Relaxed surfaces of LaZn2 (Imma)

Miller indices refer to the conventional cell with roughly a = 4.7 Å, b = 7.6 Å, c = 7.5 Å. A slab's termination, or an adsorbate's site, needn't be the most stable one. Unless it was free, the lattice is the bulk crystal's, which may come from another functional.

A (100) slab (8 La and 16 Zn atoms), relaxed in RPBE:
24
Lattice="7.6523 0 0 0 7.7934 0 0 0 22.7488" pbc="T T F"
Zn 4.376 2.642 7.821
Zn 7.102 2.642 7.821
Zn 0.55 5.151 7.821
Zn 3.276 5.151 7.821
La 1.913 0.378 7.87
La 5.739 7.415 7.87
Zn 4.298 1.267 10.177
Zn 7.18 1.267 10.177
La 1.913 3.545 10.237
La 5.739 4.248 10.237
Zn 0.472 6.527 10.177
Zn 3.354 6.527 10.177
La 1.913 0.351 12.512
La 5.739 7.442 12.512
Zn 4.298 2.63 12.572
Zn 7.18 2.63 12.572
Zn 0.472 5.164 12.572
Zn 3.354 5.164 12.572
Zn 4.376 1.254 14.928
Zn 7.102 1.254 14.928
La 1.913 3.518 14.879
La 5.739 4.275 14.879
Zn 0.55 6.539 14.928
Zn 3.276 6.539 14.928

A (100) slab with Cl added as an adsorbate (1 Cl, 8 La and 16 Zn atoms), relaxed in RPBE with the first 12 atoms held:
25
Lattice="7.6523 0 0 0 7.7934 0 0 0 22.7488" pbc="T T F"
La 1.913 0.378 6.62
Zn 4.376 2.642 6.571
Zn 7.102 2.642 6.571
Zn 0.55 5.151 6.571
Zn 3.276 5.151 6.571
La 5.739 7.415 6.62
Zn 4.298 1.267 8.927
Zn 7.18 1.267 8.927
Zn 0.472 6.527 8.927
Zn 3.354 6.527 8.927
La 1.913 3.545 8.987
La 5.739 4.248 8.987
La 5.739 7.412 11.248
La 1.879 0.37 11.263
Zn 4.286 2.65 11.315
Zn 7.172 2.639 11.314
Zn 0.452 5.135 11.31
Zn 3.348 5.147 11.341
Zn 4.412 1.217 13.555
Zn 7.146 1.264 13.621
Zn 0.469 6.537 13.588
Zn 3.21 6.683 13.564
La 5.72 4.193 13.748
La 1.939 3.597 13.76
Cl 3.772 4.317 15.849

A (100) slab with Cl added as an adsorbate (1 Cl, 8 La and 16 Zn atoms), relaxed in RPBE with the first 12 atoms held:
25
Lattice="7.6523 0 0 0 7.7934 0 0 0 22.7488" pbc="T T F"
La 1.913 0.378 6.62
Zn 4.376 2.642 6.571
Zn 7.102 2.642 6.571
Zn 0.55 5.151 6.571
Zn 3.276 5.151 6.571
La 5.739 7.415 6.62
Zn 4.298 1.267 8.927
Zn 7.18 1.267 8.927
Zn 0.472 6.527 8.927
Zn 3.354 6.527 8.927
La 1.913 3.545 8.987
La 5.739 4.248 8.987
La 5.739 7.412 11.242
La 1.913 0.356 11.253
Zn 4.318 2.628 11.312
Zn 7.161 2.628 11.312
Zn 0.454 5.113 11.351
Zn 3.372 5.113 11.351
Zn 4.394 1.254 13.607
Zn 7.085 1.254 13.607
Zn 0.519 6.619 13.557
Zn 3.308 6.619 13.557
La 5.739 4.196 13.687
La 1.913 3.498 13.873
Cl 1.913 4.158 16.414

A (100) slab with OH added as an adsorbate (1 H, 8 La, 1 O and 16 Zn atoms), relaxed in RPBE with the first 12 atoms held:
26
Lattice="7.6523 0 0 0 7.7934 0 0 0 22.7488" pbc="T T F"
La 1.913 0.378 6.62
Zn 4.376 2.642 6.571
Zn 7.102 2.642 6.571
Zn 0.55 5.151 6.571
Zn 3.276 5.151 6.571
La 5.739 7.415 6.62
Zn 4.298 1.267 8.927
Zn 7.18 1.267 8.927
Zn 0.472 6.527 8.927
Zn 3.354 6.527 8.927
La 1.913 3.545 8.987
La 5.739 4.248 8.987
La 1.862 0.387 11.245
Zn 7.162 2.643 11.323
Zn 4.288 2.658 11.329
Zn 0.458 5.147 11.315
Zn 3.349 5.173 11.323
La 5.743 7.415 11.251
Zn 3.198 6.73 13.543
Zn 4.457 1.214 13.582
Zn 0.487 6.528 13.627
Zn 7.159 1.266 13.656
La 1.998 3.6 13.764
La 5.714 4.218 13.773
O 3.793 4.277 15.242
H 3.67 4.879 15.995

A (100) slab with OH added as an adsorbate (1 H, 8 La, 1 O and 16 Zn atoms), relaxed in RPBE with the first 12 atoms held:
26
Lattice="7.6523 0 0 0 7.7934 0 0 0 22.7488" pbc="T T F"
La 1.913 0.378 6.62
Zn 4.376 2.642 6.571
Zn 7.102 2.642 6.571
Zn 0.55 5.151 6.571
Zn 3.276 5.151 6.571
La 5.739 7.415 6.62
Zn 4.298 1.267 8.927
Zn 7.18 1.267 8.927
Zn 0.472 6.527 8.927
Zn 3.354 6.527 8.927
La 1.913 3.545 8.987
La 5.739 4.248 8.987
La 5.739 7.415 11.239
La 1.913 0.362 11.273
Zn 4.312 2.625 11.303
Zn 7.167 2.625 11.303
Zn 0.465 5.122 11.359
Zn 3.361 5.122 11.359
Zn 4.396 1.258 13.612
Zn 7.082 1.258 13.612
La 5.739 4.235 13.61
Zn 0.511 6.606 13.594
Zn 3.315 6.606 13.594
La 1.913 3.521 14.053
O 1.913 3.737 16.169
H 1.913 3.999 17.1
